Relaxed point defects in In2AsP (P-4m2)

Each is one defect in a periodic cell, named by the atoms that it adds and removes. Nearby atoms may have rearranged, and its site needn't be the most stable one. Unless it was free, the lattice is the bulk crystal's, which may come from another functional.

One interstitial O atom (As16In32OP16), relaxed in r2SCAN with the lattice free:
65
Lattice="-8.4929 -8.5551 0.034 -8.4929 8.5551 -0.034 0 -25.6172 -11.9276" pbc="T T T"
As -16.965 -25.598 -11.924
As -12.717 -25.598 -11.924
As -8.459 -21.341 -11.933
As -4.236 -21.341 -11.933
In -8.496 -14.863 -10.471
In -8.487 -27.715 -10.411
In -8.478 -23.474 -10.384
In -4.218 -23.474 -10.384
In -12.692 -23.419 -10.437
In -12.701 -19.16 -10.445
In -8.494 -19.189 -10.418
In -4.202 -19.189 -10.418
P -6.348 -14.593 -9.085
P -6.348 -19.287 -8.981
P -10.603 -19.22 -8.95
P -2.093 -19.22 -8.95
P -14.841 -19.025 -9.019
P -10.587 -14.94 -8.96
P -10.601 -23.496 -8.926
P -6.348 -23.469 -8.941
O -6.348 -15.585 -7.864
In -6.348 -12.537 -7.592
In -10.603 -21.356 -7.482
In -6.348 -21.38 -7.482
In -10.597 -17.086 -7.512
In -2.099 -17.086 -7.512
In -14.841 -16.989 -7.486
In -10.585 -12.801 -7.516
In -6.348 -17.528 -7.172
As -12.713 -12.822 -5.96
As -8.439 -12.807 -5.996
As -4.256 -12.807 -5.996
As -8.473 -8.536 -5.979
As -8.475 -4.267 -5.994
As -12.715 -17.091 -5.945
As -12.634 -8.624 -5.883
As -8.555 -17.179 -5.849
In -12.749 -6.399 -4.479
In -8.439 -14.954 -4.445
In -8.462 -10.685 -4.44
In -4.233 -10.685 -4.44
In -8.476 -6.401 -4.443
In -4.22 -6.401 -4.443
In -8.525 -2.182 -4.383
In -12.663 -10.738 -4.349
P -6.348 -10.68 -2.967
P -14.841 -6.401 -2.986
P -10.613 -6.395 -3.008
P -6.348 -6.407 -2.984
P -2.083 -6.395 -3.008
P -10.645 -2.139 -2.965
P -6.348 -2.135 -2.996
P -10.543 -10.694 -2.931
In -10.607 0.032 -1.574
In -6.348 0.014 -1.568
In -10.581 -8.523 -1.54
In -6.348 -8.54 -1.521
In -14.841 -4.259 -1.544
In -10.628 -4.276 -1.542
In -6.348 -4.263 -1.55
In -2.068 -4.276 -1.542
As -8.488 -4.235 -0.023
As -4.207 -4.235 -0.023
As -8.482 0.031 -0.028
As -4.213 0.031 -0.028
